Relaxed structures from a DFT study of H on Se's site in free-standing monolayer PdSe2 (pentagonal)

They can include metastable forms and reference structures, such as a clean host or a free molecule. Learned potentials proposed many of the starting structures, and made any amorphous part.

A slab (HPd24Se47, charge +2, net moment 3 μB), relaxed in r2SCAN+rVV10:
72
Lattice="16.9274 11.692 0 -16.9274 11.692 0 0 0 18" pbc="T T F"
Se -1.289 18.827 8.01
Se -14.097 10.212 8.151
Se -12.508 13.131 8.242
Se -2.894 15.907 8.176
Se -1.181 1.366 8.264
Se 10.073 7.255 8.302
Se -8.484 10.163 8.323
Se 14.348 10.261 8.288
Se -1.213 13.029 8.328
Se -6.871 13.087 8.326
Se -8.479 16.028 8.316
Se 4.392 18.933 8.328
Se -2.811 4.311 8.39
Se 2.787 4.331 8.409
Se -6.877 7.234 8.381
Se -1.198 7.22 8.426
Se 4.413 7.265 8.444
Se -2.826 10.134 8.375
Se 4.414 13.102 8.447
Se 10.086 13.082 8.434
Se 8.45 16.016 8.424
Se 2.785 16.059 8.421
Se 2.807 10.175 8.478
Se 8.499 10.18 8.46
Pd -3.432 18.188 8.858
Pd -11.937 9.485 9.034
Pd -14.744 12.401 8.954
Pd -0.664 15.291 9.011
Pd 2.105 18.326 8.994
Pd -0.591 3.572 9.127
Pd 5.025 3.638 9.085
Pd -3.431 6.536 9.147
Pd -9.106 6.564 9.137
Pd 7.864 6.557 9.117
Pd -6.273 9.47 9.116
Pd 10.767 9.473 9.06
Pd -9.095 12.399 9.06
Pd -3.446 12.374 9.088
Pd 13.562 12.399 9.114
Pd -6.264 15.322 9.068
Pd -0.274 22.691 9.122
Pd 2.202 6.548 9.214
Pd -0.614 9.455 9.178
Pd 5.039 9.486 9.207
Pd 2.192 12.416 9.199
Pd 7.865 12.405 9.199
Pd 5 15.345 9.186
Pd 10.679 15.316 9.173
Se 1.32 20.664 9.43
Se -0.129 17.593 9.606
Se -3.868 20.455 9.667
Se -9.722 8.808 9.842
Se -11.34 11.724 9.775
Se -9.682 14.628 9.82
Se -4.045 14.618 9.808
Se -5.612 17.564 9.777
Se -4.013 2.919 9.876
Se 1.606 2.865 9.887
Se -0.014 5.802 9.926
Se 5.653 5.847 9.899
Se -5.658 5.863 9.907
Se -4.055 8.768 9.879
Se 7.27 8.768 9.926
Se -5.67 11.706 9.854
Se -0.037 11.7 9.918
Se 11.358 11.671 9.88
H -16.057 11.904 9.926
Se 7.228 14.64 9.929
Se 1.523 14.665 9.885
Se 5.593 17.59 9.895
Se 1.593 8.778 9.99
Se 5.642 11.719 9.953

A slab (HPd24Se47, charge +1), relaxed in r2SCAN+rVV10:
72
Lattice="16.9274 11.692 0 -16.9274 11.692 0 0 0 18" pbc="T T F"
Se 13.956 10.126 7.748
Se -14.185 10.246 7.814
Se 2.821 4.352 7.946
Se -6.865 7.22 7.914
Se -1.199 7.204 7.901
Se 10.041 7.245 7.892
Se -8.487 10.17 7.9
Se -2.807 10.152 7.865
Se 8.437 10.18 7.893
Se -6.89 13.077 7.89
Se -1.208 13.1 7.914
Se 10.071 13.12 7.87
Se -8.498 16.013 7.907
Se -2.834 16.005 7.853
Se -1.232 18.96 7.854
Se 4.374 18.963 7.898
Se -2.731 4.203 7.98
Se 4.403 7.272 7.979
Se 2.802 10.187 7.988
Se -12.551 13.104 7.972
Se 4.398 13.12 7.963
Se 8.491 16.017 7.954
Se 2.786 16.066 7.999
Pd -0.741 21.244 8.477
Pd -3.414 6.492 8.627
Pd -11.959 9.506 8.631
Pd -6.262 9.455 8.639
Pd 10.662 9.478 8.623
Pd -3.435 12.384 8.627
Pd -14.823 12.508 8.567
Pd -6.273 15.309 8.631
Pd -3.449 18.237 8.607
Pd 5.023 3.642 8.7
Pd -9.089 6.558 8.672
Pd 2.195 6.559 8.727
Pd 7.84 6.559 8.675
Pd -0.612 9.453 8.687
Pd 5.026 9.499 8.723
Pd 13.58 12.306 8.716
Pd -9.105 12.397 8.67
Pd 2.188 12.418 8.735
Pd 7.864 12.411 8.67
Pd -0.631 15.346 8.677
Pd 10.715 15.306 8.702
Pd 5.015 15.354 8.707
Pd 2.158 18.32 8.697
Se -0.465 0.432 8.78
Pd -0.528 3.578 8.822
Se -4.034 8.739 9.349
Se 11.33 11.712 9.318
Se 1.468 20.616 9.318
Se -5.626 5.85 9.439
Se -9.74 8.792 9.39
Se 7.254 8.797 9.439
Se -5.649 11.688 9.389
Se -9.687 14.627 9.445
Se -4.051 14.616 9.372
Se 7.242 14.638 9.445
Se -5.654 17.534 9.383
Se -0.053 17.605 9.432
Se 5.611 17.593 9.427
Se -4.063 20.454 9.362
Se -3.969 2.875 9.504
Se 1.703 2.981 9.539
Se -0.024 5.824 9.462
Se 5.641 5.866 9.461
Se 1.592 8.79 9.508
Se -11.322 11.7 9.45
Se -0.037 11.699 9.452
Se 5.649 11.733 9.455
Se 1.566 14.655 9.494
H -0.514 0.427 10.252

A slab (HPd24Se47, net moment 1 μB), relaxed in r2SCAN+rVV10:
72
Lattice="16.9274 11.692 0 -16.9274 11.692 0 0 0 18" pbc="T T F"
Se 10.046 7.227 7.822
Se 14.086 10.197 7.845
Se -2.83 15.993 7.827
Se -1.229 18.931 7.836
Se -2.819 10.136 7.925
Se -14.195 10.203 7.874
Se -8.48 10.157 7.928
Se 8.444 10.176 7.852
Se -6.888 13.063 7.898
Se -1.218 13.079 7.897
Se 4.406 13.102 7.919
Se 10.078 13.103 7.896
Se -8.498 15.997 7.888
Se 2.796 16.038 7.939
Se 8.491 16.014 7.946
Se 4.382 18.957 7.904
Se -6.847 7.217 7.968
Se -1.194 7.201 8.024
Se 4.407 7.249 7.95
Se 2.801 10.173 7.952
Se -12.576 13.102 8.026
Se -2.728 4.228 8.136
Se 2.79 4.333 8.055
Pd -0.643 21.157 8.545
Pd 7.846 6.548 8.633
Pd 10.661 9.455 8.579
Pd -3.439 12.38 8.644
Pd 7.857 12.401 8.645
Pd -14.814 12.458 8.648
Pd -6.271 15.302 8.613
Pd -0.628 15.323 8.642
Pd -3.444 18.224 8.575
Se -0.876 1.134 8.732
Pd 5.02 3.632 8.735
Pd -9.083 6.547 8.683
Pd -11.947 9.498 8.657
Pd -6.261 9.456 8.695
Pd -0.612 9.463 8.725
Pd 5.028 9.482 8.678
Pd -9.106 12.388 8.681
Pd 2.196 12.409 8.693
Pd 5.019 15.331 8.669
Pd 10.697 15.297 8.735
Pd 2.173 18.274 8.686
Pd -3.41 6.502 8.763
Pd 2.216 6.569 8.786
Pd 13.549 12.328 8.821
Pd -0.526 3.609 9
Se -5.658 17.537 9.338
Se -4.054 20.447 9.324
Se -9.731 8.776 9.417
Se -4.043 8.755 9.443
Se 7.259 8.786 9.389
Se -5.652 11.695 9.419
Se -0.023 11.711 9.445
Se 5.644 11.713 9.418
Se 11.282 11.665 9.366
Se -9.68 14.622 9.444
Se -4.05 14.62 9.36
Se 1.578 14.641 9.444
Se 7.238 14.623 9.424
Se -0.048 17.569 9.4
Se 5.615 17.565 9.411
Se 1.542 20.541 9.413
Se -5.637 5.833 9.502
Se 5.652 5.869 9.45
Se 1.608 8.81 9.509
Se -11.316 11.69 9.473
Se -4.034 2.876 9.591
Se 0.021 5.885 9.607
Se 1.699 2.934 9.66
H -0.788 0.876 10.178

A slab (HPd24Se47, net moment 1 μB), relaxed in r2SCAN+rVV10:
72
Lattice="16.9274 11.692 0 -16.9274 11.692 0 0 0 18" pbc="T T F"
Se -14.145 10.134 8.123
Se -1.166 1.366 8.229
Se 14.097 10.177 8.21
Se -2.827 4.316 8.251
Se -6.865 7.239 8.272
Se -1.208 7.24 8.31
Se 10.053 7.243 8.288
Se -8.475 10.166 8.259
Se -2.824 10.167 8.301
Se 8.45 10.164 8.309
Se -12.535 13.103 8.283
Se -6.873 13.089 8.288
Se -1.212 13.094 8.33
Se 4.409 13.082 8.345
Se 10.063 13.084 8.28
Se -8.484 16.009 8.298
Se -2.825 16.01 8.278
Se 2.802 16.01 8.339
Se 8.456 16.006 8.289
Se -1.215 18.94 8.274
Se 4.409 18.913 8.253
Se 2.791 4.313 8.353
Se 4.403 7.239 8.355
Se 2.803 10.162 8.368
Pd -14.768 12.37 8.853
Pd -0.595 21.175 8.906
Pd -0.614 3.617 9.015
Pd -9.083 6.549 9.027
Pd -3.435 6.544 9.031
Pd -11.919 9.469 8.959
Pd -6.264 9.469 9.035
Pd 10.678 9.471 9.035
Pd -9.097 12.391 9.026
Pd 13.525 12.377 9.03
Pd -6.263 15.318 9.043
Pd 10.677 15.31 9.034
Pd -3.428 18.247 9.028
H -0.299 0.502 9.107
Pd 5.01 3.615 9.08
Pd 2.19 6.536 9.118
Pd 7.845 6.543 9.068
Pd -0.621 9.469 9.091
Pd 5.024 9.468 9.107
Pd -3.438 12.398 9.056
Pd 2.196 12.395 9.119
Pd 7.854 12.393 9.069
Pd -0.619 15.332 9.079
Pd 5.025 15.316 9.078
Pd 2.196 18.256 9.06
Se 1.594 20.541 9.727
Se 1.549 2.84 9.784
Se -4.021 2.926 9.778
Se -5.648 5.848 9.788
Se -0.031 5.825 9.837
Se 5.636 5.843 9.845
Se -9.712 8.781 9.76
Se -4.051 8.77 9.8
Se 7.25 8.773 9.837
Se -11.321 11.68 9.759
Se -5.658 11.697 9.801
Se 11.306 11.699 9.778
Se -9.693 14.61 9.811
Se -4.047 14.63 9.802
Se 7.249 14.627 9.82
Se -5.643 17.549 9.788
Se -0.014 17.578 9.825
Se 5.63 17.558 9.795
Se -4.02 20.485 9.761
Se 1.582 8.767 9.877
Se -0.024 11.7 9.863
Se 5.644 11.699 9.851
Se 1.588 14.633 9.865

A slab (HPd24Se47, net moment 1 μB), relaxed in r2SCAN+rVV10:
72
Lattice="16.9274 11.692 0 -16.9274 11.692 0 0 0 18" pbc="T T F"
Se -1.285 1.479 8.047
Se -14.087 10.026 8.092
Se -2.898 4.382 8.184
Se 4.459 18.855 8.246
Se -6.867 7.255 8.278
Se -8.475 10.165 8.263
Se 14.258 10.252 8.331
Se -12.683 13.046 8.311
Se -6.89 13.112 8.329
Se 10.068 13.083 8.338
Se -8.488 16.012 8.321
Se 8.442 15.995 8.315
Se 2.698 4.243 8.433
Se 4.352 7.205 8.422
Se -1.216 7.265 8.351
Se 10.059 7.268 8.356
Se -2.82 10.199 8.364
Se 8.469 10.151 8.396
Se -1.198 13.126 8.431
Se 4.416 13.051 8.416
Se 2.82 15.967 8.376
Se -2.777 16.073 8.385
Se 2.793 10.138 8.454
Se -1.138 19.069 8.493
Pd -14.934 12.181 8.84
Pd -0.71 3.621 8.944
Pd -11.88 9.428 8.936
Pd -3.453 6.583 9.044
Pd -9.13 12.389 9.013
Pd 13.557 12.452 9.025
Pd 4.93 3.561 9.102
Pd -9.071 6.542 9.053
Pd 7.837 6.53 9.107
Pd -6.265 9.489 9.051
Pd 10.719 9.497 9.096
Pd -3.436 12.431 9.113
Pd 7.864 12.379 9.138
Pd -6.263 15.342 9.082
Pd 5.041 15.288 9.133
Pd 10.667 15.326 9.055
Pd 2.25 18.223 9.092
Pd -3.373 18.315 9.133
Pd -0.39 21.344 9.056
H 0.446 22.965 9.119
Pd 2.138 6.489 9.202
Pd 5.017 9.434 9.173
Pd -0.627 9.479 9.16
Pd 2.202 12.378 9.205
Pd -0.59 15.361 9.185
Se 1.389 2.696 9.749
Se -11.361 11.65 9.732
Se -4.019 2.987 9.761
Se -5.661 5.87 9.799
Se -9.685 8.777 9.782
Se -4.062 8.799 9.847
Se -5.666 11.716 9.829
Se 11.343 11.728 9.833
Se -9.745 14.592 9.788
Se -4.048 14.665 9.85
Se 5.651 17.537 9.836
Se -5.61 17.575 9.825
Se 1.755 20.495 9.805
Se -3.959 20.558 9.824
Se -0.097 5.803 9.879
Se 5.618 5.786 9.855
Se 7.244 8.746 9.9
Se 5.655 11.666 9.914
Se 1.62 14.626 9.942
Se 7.265 14.618 9.876
Se 0.063 17.595 9.945
Se 1.562 8.737 9.951
Se -0.022 11.704 9.953

A slab (HPd24Se47, net moment 1 μB), relaxed in r2SCAN+rVV10:
72
Lattice="16.9274 11.692 0 -16.9274 11.692 0 0 0 18" pbc="T T F"
Se -14.13 10.2 8.132
Se -1.203 18.792 8.056
Se -1.213 1.392 8.207
Se 14.349 10.294 8.237
Se -12.527 13.121 8.22
Se -2.842 15.944 8.227
Se 10.082 7.266 8.283
Se -8.481 10.161 8.303
Se -1.219 13.033 8.337
Se -6.865 13.088 8.32
Se -8.461 16.025 8.284
Se 4.371 18.927 8.314
Se -2.816 4.317 8.363
Se 2.784 4.321 8.379
Se -6.879 7.232 8.374
Se -1.211 7.225 8.396
Se 4.409 7.253 8.393
Se -2.83 10.137 8.372
Se 2.814 10.167 8.444
Se 8.51 10.178 8.415
Se 4.415 13.093 8.429
Se 10.077 13.088 8.398
Se 2.789 16.037 8.431
Se 8.452 16.016 8.394
Pd -3.388 18.22 8.904
Pd -11.963 9.476 9.02
Pd 10.775 9.484 9.038
Pd -14.756 12.39 8.952
Pd -9.096 12.397 9.035
Pd 13.523 12.426 9.034
Pd 2.111 18.291 9.022
Pd -0.6 3.587 9.102
Pd 5.023 3.63 9.052
Pd -3.436 6.542 9.132
Pd -9.11 6.562 9.115
Pd 7.871 6.554 9.074
Pd -6.277 9.468 9.108
Pd -3.445 12.374 9.095
Pd -6.253 15.326 9.053
Pd -0.634 15.276 9.054
Pd 10.676 15.319 9.145
Pd -0.306 22.72 9.072
Pd 2.201 6.539 9.172
Pd -0.618 9.454 9.163
Pd 5.044 9.473 9.164
Pd 2.2 12.4 9.183
Pd 7.867 12.399 9.169
Pd 5.006 15.335 9.171
Se 1.202 20.626 9.313
Se -3.848 20.492 9.645
Se -11.341 11.717 9.743
Se -5.59 17.571 9.749
Se -0.098 17.55 9.713
Se -9.741 8.806 9.812
Se -9.684 14.626 9.787
Se -4.043 14.623 9.812
Se -4.021 2.931 9.877
Se 1.588 2.863 9.86
Se -0.014 5.814 9.908
Se 5.66 5.84 9.851
Se -5.65 5.853 9.894
Se -4.065 8.77 9.886
Se 1.59 8.764 9.944
Se 7.274 8.763 9.89
Se -5.667 11.701 9.853
Se -0.027 11.692 9.911
Se 5.652 11.699 9.928
Se 11.354 11.683 9.855
H -16.08 11.915 9.902
Se 1.552 14.633 9.917
Se 7.231 14.633 9.905
Se 5.594 17.583 9.872

A slab (HPd24Se47, net moment 1 μB), relaxed in r2SCAN+rVV10:
72
Lattice="16.9274 11.692 0 -16.9274 11.692 0 0 0 18" pbc="T T F"
Se 10.055 7.219 7.818
Se 8.452 10.169 7.829
Se -2.825 15.989 7.848
Se -6.842 7.215 7.947
Se 4.41 7.241 7.927
Se -2.815 10.134 7.925
Se -14.197 10.195 7.875
Se -8.476 10.153 7.917
Se 2.804 10.167 7.93
Se 14.101 10.189 7.851
Se -6.881 13.058 7.899
Se -1.217 13.076 7.904
Se 4.409 13.096 7.893
Se 10.085 13.097 7.871
Se -8.489 15.989 7.882
Se 2.798 16.032 7.927
Se 8.495 16.009 7.917
Se -1.223 18.922 7.855
Se 4.384 18.952 7.892
Se 2.791 4.325 8.043
Se -1.189 7.198 8.014
Se -12.577 13.092 8.021
Se -2.72 4.224 8.125
Pd 7.852 6.541 8.619
Pd 10.667 9.45 8.567
Pd -11.943 9.491 8.647
Pd 7.863 12.394 8.617
Pd -14.816 12.453 8.644
Pd -6.267 15.297 8.619
Pd 5.024 15.324 8.645
Pd -3.439 18.22 8.59
Pd -0.63 21.149 8.559
Se -0.871 1.132 8.738
Pd 5.022 3.624 8.722
Pd -9.078 6.541 8.66
Pd -3.406 6.497 8.75
Pd -6.258 9.451 8.686
Pd -0.607 9.459 8.717
Pd 5.033 9.475 8.652
Pd -9.101 12.383 8.673
Pd -3.436 12.375 8.652
Pd 2.203 12.402 8.678
Pd -0.62 15.316 8.654
Pd 10.7 15.292 8.71
Pd 2.18 18.266 8.687
Pd 2.22 6.564 8.769
Pd 13.554 12.324 8.812
Pd -0.522 3.608 8.997
Se 11.285 11.662 9.349
Se -5.658 17.534 9.346
Se -4.051 20.447 9.328
Se 5.655 5.864 9.429
Se -4.041 8.748 9.436
Se -9.726 8.767 9.402
Se 7.263 8.781 9.366
Se -5.651 11.688 9.422
Se -0.012 11.704 9.441
Se 5.65 11.706 9.389
Se -9.679 14.616 9.433
Se -4.048 14.614 9.376
Se 1.592 14.632 9.438
Se 7.244 14.617 9.395
Se -0.037 17.559 9.415
Se 5.623 17.556 9.391
Se 1.555 20.53 9.425
Se -5.636 5.827 9.48
Se 1.617 8.805 9.492
Se -11.312 11.683 9.465
Se -4.035 2.872 9.573
Se 0.027 5.885 9.598
Se 1.704 2.932 9.655
H -0.783 0.861 10.182

A slab (HPd24Se47, charge +1), relaxed in HSE06:
72
Lattice="17.0428 11.6918 0 -17.0428 11.6918 0 0 0 17" pbc="T T F"
Se 14.071 10.108 7.257
Se -14.266 10.234 7.303
Se 10.143 13.111 7.348
Se -2.848 15.992 7.346
Se -1.252 18.939 7.341
Se 2.856 4.343 7.397
Se -6.919 7.216 7.39
Se -1.23 7.201 7.375
Se 10.108 7.233 7.378
Se 4.43 7.258 7.43
Se -2.823 10.143 7.353
Se -8.534 10.162 7.379
Se 2.838 10.174 7.425
Se 8.514 10.166 7.363
Se -12.648 13.091 7.445
Se -6.945 13.068 7.376
Se -1.234 13.087 7.384
Se 4.429 13.107 7.403
Se -8.542 16.002 7.387
Se 2.824 16.048 7.437
Se 8.563 16.008 7.417
Se 4.405 18.951 7.356
Se -2.756 4.218 7.456
Pd -14.919 12.492 8.046
Pd -0.736 21.219 7.96
Pd 5.059 3.636 8.143
Pd -3.446 6.497 8.097
Pd -9.149 6.551 8.117
Pd 7.896 6.552 8.127
Pd -0.613 9.449 8.131
Pd -12.035 9.495 8.083
Pd -6.306 9.453 8.103
Pd 5.064 9.49 8.149
Pd 10.739 9.468 8.085
Pd -9.167 12.391 8.128
Pd -3.461 12.377 8.093
Pd 7.924 12.401 8.11
Pd -6.315 15.302 8.1
Pd -0.631 15.331 8.122
Pd 5.055 15.342 8.133
Pd -3.473 18.224 8.08
Pd 2.184 18.299 8.126
Pd 2.216 6.554 8.155
Pd 13.67 12.308 8.17
Pd 2.212 12.407 8.154
Pd 10.786 15.305 8.16
Se -0.406 0.358 8.275
Pd -0.539 3.591 8.255
Se -4.075 8.743 8.801
Se -9.812 8.784 8.822
Se -5.683 11.687 8.835
Se 11.423 11.709 8.76
Se -4.089 14.61 8.822
Se -5.684 17.53 8.834
Se 5.66 17.582 8.841
Se -4.105 20.443 8.818
Se 1.487 20.581 8.754
Se -4.014 2.879 8.939
Se -0.012 5.831 8.881
Se -5.667 5.855 8.881
Se 5.685 5.863 8.879
Se 1.606 8.791 8.909
Se 7.292 8.793 8.861
Se -11.39 11.694 8.882
Se -0.014 11.695 8.865
Se 5.699 11.727 8.858
Se -9.767 14.624 8.877
Se 1.581 14.645 8.893
Se 7.285 14.631 8.859
Se -0.028 17.586 8.856
Se 1.701 2.994 8.953
H -0.463 0.354 9.743

A slab (HPd24Se47, net moment 1 μB), relaxed in HSE06:
72
Lattice="17.0428 11.6918 0 -17.0428 11.6918 0 0 0 17" pbc="T T F"
Se 10.113 7.212 7.333
Se 8.52 10.172 7.326
Se 14.209 10.198 7.347
Se -1.257 18.875 7.315
Se 4.431 7.244 7.408
Se -14.252 10.193 7.387
Se 2.833 10.173 7.409
Se -1.254 13.069 7.428
Se 4.43 13.102 7.387
Se 10.146 13.107 7.386
Se -8.539 15.986 7.407
Se -2.843 15.974 7.383
Se 2.828 16.032 7.425
Se 8.561 16.015 7.446
Se 4.42 18.951 7.401
Se 2.825 4.332 7.518
Se -6.9 7.22 7.497
Se -1.232 7.212 7.514
Se -2.843 10.14 7.465
Se -8.528 10.155 7.476
Se -6.947 13.055 7.456
Se -2.751 4.243 7.648
Se -12.682 13.08 7.551
Pd 10.741 9.452 8.036
Pd -0.639 21.122 8.042
Pd 7.899 6.545 8.103
Pd 5.066 9.48 8.113
Pd 2.219 12.406 8.147
Pd 7.917 12.399 8.099
Pd -14.922 12.451 8.14
Pd -6.318 15.301 8.143
Pd -0.624 15.306 8.148
Pd 5.057 15.329 8.132
Pd -3.472 18.209 8.069
Se -0.905 1.179 8.24
Pd 5.044 3.629 8.209
Pd -9.142 6.545 8.181
Pd 2.231 6.573 8.221
Pd -12.014 9.49 8.152
Pd -6.306 9.458 8.221
Pd -0.617 9.466 8.2
Pd -9.175 12.389 8.2
Pd -3.473 12.378 8.18
Pd 10.769 15.302 8.222
Pd 2.201 18.27 8.154
Pd -3.442 6.51 8.264
Pd 13.648 12.342 8.281
Pd -0.534 3.624 8.465
Se 7.298 8.792 8.816
Se 5.695 11.712 8.835
Se 11.383 11.664 8.799
Se -5.694 17.545 8.832
Se -0.029 17.559 8.849
Se -4.085 20.454 8.763
Se 5.69 5.874 8.877
Se -9.803 8.77 8.913
Se -4.081 8.759 8.943
Se 1.62 8.813 8.924
Se -5.689 11.696 8.939
Se 0.003 11.708 8.904
Se -9.769 14.631 8.916
Se -4.093 14.621 8.88
Se 1.598 14.636 8.893
Se 7.28 14.619 8.866
Se 5.663 17.56 8.871
Se 1.567 20.534 8.886
Se -5.671 5.836 8.987
Se 0.033 5.907 9.032
Se -11.394 11.685 8.963
Se -4.077 2.882 9.053
Se 1.702 2.959 9.084
H -0.828 0.912 9.685

A slab (HPd24Se47, net moment 1 μB), relaxed in HSE06:
72
Lattice="17.0428 11.6918 0 -17.0428 11.6918 0 0 0 17" pbc="T T F"
Se -1.187 18.809 7.61
Se -1.26 1.382 7.735
Se -14.244 10.184 7.663
Se 14.421 10.319 7.741
Se -12.635 13.108 7.714
Se -2.838 15.96 7.721
Se 10.144 7.273 7.773
Se -8.537 10.157 7.789
Se -1.233 13.038 7.822
Se -6.927 13.091 7.795
Se -8.508 16.026 7.76
Se 4.392 18.916 7.828
Se -2.837 4.312 7.884
Se 2.806 4.311 7.87
Se -6.942 7.23 7.871
Se -1.236 7.22 7.886
Se 4.427 7.248 7.876
Se -2.842 10.139 7.852
Se 2.843 10.162 7.928
Se 8.573 10.18 7.918
Se 4.44 13.088 7.934
Se 10.128 13.089 7.921
Se 2.821 16.032 7.942
Se 8.51 16.013 7.908
Pd -3.397 18.237 8.391
Pd 5.052 3.626 8.512
Pd 7.926 6.555 8.536
Pd -12.049 9.472 8.502
Pd 10.837 9.49 8.532
Pd -14.859 12.386 8.455
Pd -9.161 12.398 8.491
Pd -3.467 12.382 8.547
Pd 13.588 12.439 8.543
Pd -6.293 15.332 8.504
Pd -0.634 15.278 8.534
Pd 2.136 18.281 8.541
Pd -0.615 3.585 8.595
Pd -3.465 6.547 8.609
Pd 2.213 6.537 8.633
Pd -9.175 6.563 8.6
Pd -6.324 9.472 8.568
Pd -0.625 9.454 8.621
Pd 5.075 9.469 8.633
Pd 10.738 15.326 8.642
Pd -0.337 22.719 8.578
Pd 2.216 12.395 8.652
Pd 7.913 12.4 8.661
Pd 5.041 15.332 8.662
Se 1.23 20.607 8.854
Se -3.889 20.512 9.119
Se -11.408 11.718 9.189
Se -9.76 14.632 9.217
Se -4.08 14.633 9.243
Se -0.071 17.538 9.213
Se -5.615 17.577 9.188
Se 1.588 2.872 9.321
Se 5.708 5.839 9.284
Se -9.819 8.813 9.263
Se -4.107 8.783 9.325
Se 7.309 8.763 9.339
Se -5.696 11.711 9.279
Se -0.018 11.693 9.348
Se 11.412 11.692 9.345
Se 5.643 17.583 9.344
Se -4.075 2.948 9.365
Se -0.006 5.821 9.355
Se -5.686 5.867 9.354
Se 1.588 8.765 9.381
Se 5.693 11.695 9.39
H -16.212 11.924 9.351
Se 1.556 14.626 9.374
Se 7.268 14.636 9.38

A slab (HPd24Se47, charge -1), relaxed in r2SCAN+rVV10:
72
Lattice="16.9274 11.692 0 -16.9274 11.692 0 0 0 18" pbc="T T F"
Se -1.335 18.762 7.914
Se -14.123 10.182 8.32
Se -2.866 15.932 8.266
Se -1.162 1.351 8.392
Se 10.076 7.241 8.398
Se -8.479 10.156 8.428
Se 14.433 10.272 8.386
Se -1.231 13.035 8.43
Se -12.511 13.132 8.35
Se -6.866 13.082 8.405
Se -8.469 16.033 8.397
Se 4.343 18.977 8.439
Se -2.799 4.299 8.506
Se 2.777 4.323 8.531
Se -6.875 7.224 8.491
Se -1.204 7.221 8.543
Se 4.4 7.258 8.532
Se -2.823 10.126 8.489
Se 8.51 10.18 8.52
Se 4.39 13.115 8.52
Se 10.084 13.078 8.514
Se 8.455 16.014 8.496
Se 2.771 16.083 8.488
Se 2.803 10.18 8.576
Pd -3.459 18.182 8.924
Pd 10.777 9.469 9.123
Pd -14.72 12.385 9.111
Pd -9.09 12.399 9.146
Pd -0.65 15.304 9.088
Pd 2.052 18.348 9.075
Pd 5.022 3.64 9.184
Pd -9.109 6.557 9.222
Pd 7.86 6.561 9.194
Pd -11.934 9.504 9.162
Pd -6.272 9.462 9.219
Pd -3.455 12.362 9.191
Pd 13.555 12.393 9.174
Pd -6.263 15.318 9.151
Pd 4.989 15.357 9.246
Pd -0.209 22.657 9.221
Pd -0.591 3.573 9.266
Pd -3.43 6.528 9.262
Pd 2.198 6.545 9.319
Pd -0.616 9.457 9.298
Pd 5.036 9.485 9.279
Pd 2.183 12.427 9.287
Pd 7.863 12.403 9.267
Pd 10.678 15.306 9.258
Se -0.197 17.637 9.64
Se -3.849 20.442 9.699
Se 1.378 20.671 9.772
Se -9.723 8.795 9.945
Se -11.325 11.738 9.883
Se -5.673 11.7 9.949
Se 11.374 11.65 9.948
Se -9.681 14.627 9.899
Se -4.045 14.616 9.884
Se -5.617 17.551 9.896
Se -4.023 2.906 9.995
Se 1.596 2.855 10.018
Se -5.647 5.838 10.007
Se 5.657 5.848 9.988
Se -4.064 8.76 10.001
Se 7.269 8.774 9.998
Se -0.039 11.713 10.019
Se 5.641 11.719 10.013
Se 7.212 14.639 9.992
Se 1.526 14.684 9.969
Se 5.578 17.596 9.961
Se -0.01 5.809 10.058
Se 1.59 8.775 10.086
H -16.023 11.872 10.081

A slab (HPd24Se47, charge -1, net moment 2 μB), relaxed in r2SCAN+rVV10:
72
Lattice="16.9274 11.692 0 -16.9274 11.692 0 0 0 18" pbc="T T F"
Se 10.043 7.226 7.9
Se -14.172 10.217 7.949
Se 8.42 10.184 7.944
Se 14.071 10.238 7.862
Se -1.243 18.881 7.911
Se -8.465 10.152 7.991
Se -6.85 13.072 7.968
Se 10.059 13.104 7.992
Se -12.479 13.153 7.953
Se -8.481 16.009 7.962
Se -2.814 15.981 7.972
Se 8.475 16.018 8.036
Se 4.355 18.967 8.017
Se -6.848 7.223 8.058
Se 4.41 7.247 8.084
Se -2.813 10.136 8.076
Se 2.791 10.171 8.1
Se -1.212 13.066 8.057
Se 4.391 13.106 8.06
Se 2.785 16.036 8.085
Se -2.745 4.241 8.224
Se 2.787 4.325 8.175
Se -1.192 7.206 8.158
Pd 10.644 9.459 8.645
Pd -0.677 21.152 8.564
Se -0.949 1.156 8.722
Pd 7.849 6.552 8.726
Pd -11.936 9.508 8.72
Pd -9.07 12.39 8.723
Pd 7.842 12.408 8.749
Pd -14.722 12.487 8.686
Pd -6.263 15.311 8.711
Pd -3.457 18.216 8.658
Pd 5.049 3.648 8.8
Pd -9.085 6.556 8.773
Pd -6.257 9.458 8.79
Pd 5.023 9.481 8.808
Pd -3.438 12.375 8.791
Pd -0.616 15.307 8.804
Pd 5.014 15.336 8.794
Pd 10.681 15.3 8.823
Pd 2.154 18.282 8.814
Pd -3.414 6.505 8.878
Pd 2.221 6.562 8.909
Pd -0.611 9.459 8.88
Pd 2.193 12.406 8.852
Pd 13.52 12.351 8.89
Pd -0.545 3.593 9.072
Se -4.052 20.466 9.34
Se -5.674 17.552 9.442
Se -9.721 8.791 9.494
Se 7.261 8.785 9.492
Se -11.304 11.731 9.456
Se -5.663 11.699 9.522
Se 5.642 11.713 9.546
Se 11.258 11.659 9.459
Se -9.659 14.618 9.502
Se -4.059 14.619 9.499
Se 7.237 14.632 9.532
Se -0.07 17.566 9.526
Se 5.614 17.579 9.511
Se 1.507 20.566 9.461
Se -5.647 5.831 9.592
Se 5.666 5.869 9.576
Se -4.053 8.753 9.577
Se -0.021 11.702 9.612
Se 1.588 14.639 9.606
Se -4.054 2.883 9.677
Se 0.03 5.855 9.711
Se 1.608 8.795 9.653
Se 1.679 2.907 9.764
H -0.769 0.792 10.138
